Relaxed structures: Fm-3m Au(110) on Im-3m Nb(110)

2 cells of Au(110) on 3 of Nb(110), with [1-10] along [1-1-1]; the film is strained by −1.9% and −1.9% in the plane and +3.0% along its normal. The learned potential PET-MAD placed the film on the substrate, for up to three pairs of terminations. DFT then relaxed up to 6 Å on each side of the interface, with the rest of the substrate held and the rest of the film rigid, and the same atoms of each slab alone.

The interface (Au16Nb15), relaxed in r2SCAN+rVV10:
31
Lattice="2.8529 0 0 0 8.0692 0 0 0 35.84" pbc="T T F"
Nb 1.899 2.686 6.942
Nb 0.949 5.376 6.942
Nb 2.85 8.065 6.942
Nb 0.949 1.343 9.168
Nb 2.851 4.033 9.168
Nb 1.9 6.723 9.168
Nb 0 0 11.515
Nb 1.902 2.69 11.515
Nb 0.951 5.38 11.515
Nb 0.957 1.353 13.814
Nb 2.85 4.031 13.796
Nb 1.898 6.737 13.794
Nb 0.032 0.018 16.146
Nb 1.939 2.698 16.148
Nb 0.904 5.38 16.071
Au 1.998 6.502 18.321
Au 1.318 1.19 18.411
Au 0.354 3.906 18.4
Au 0.352 7.594 20.581
Au 2.822 2.272 20.668
Au 1.746 5.003 20.84
Au 1.497 3.096 22.91
Au 1.68 7.064 22.917
Au 0.164 1.044 24.352
Au 0.164 5.079 24.352
Au 1.597 3.061 25.83
Au 1.597 7.095 25.83
Au 0.171 1.041 27.42
Au 0.171 5.076 27.42
Au 1.6 3.059 28.769
Au 1.6 7.094 28.769

The strained slab of Fm-3m Au(110) alone (Au16), relaxed in r2SCAN+rVV10:
16
Lattice="2.8529 0 0 0 8.0692 0 0 0 24" pbc="T T F"
Au 0.173 1.056 6.909
Au 0.173 5.091 6.909
Au 1.599 3.074 8.231
Au 1.599 7.109 8.231
Au 0.171 1.057 9.783
Au 0.171 5.091 9.783
Au 1.596 3.074 11.245
Au 1.596 7.109 11.245
Au 0.17 1.057 12.761
Au 0.17 5.091 12.761
Au 1.602 3.073 14.239
Au 1.602 7.108 14.239
Au 0.177 1.054 15.83
Au 0.177 5.089 15.83
Au 1.605 3.072 17.178
Au 1.605 7.106 17.178
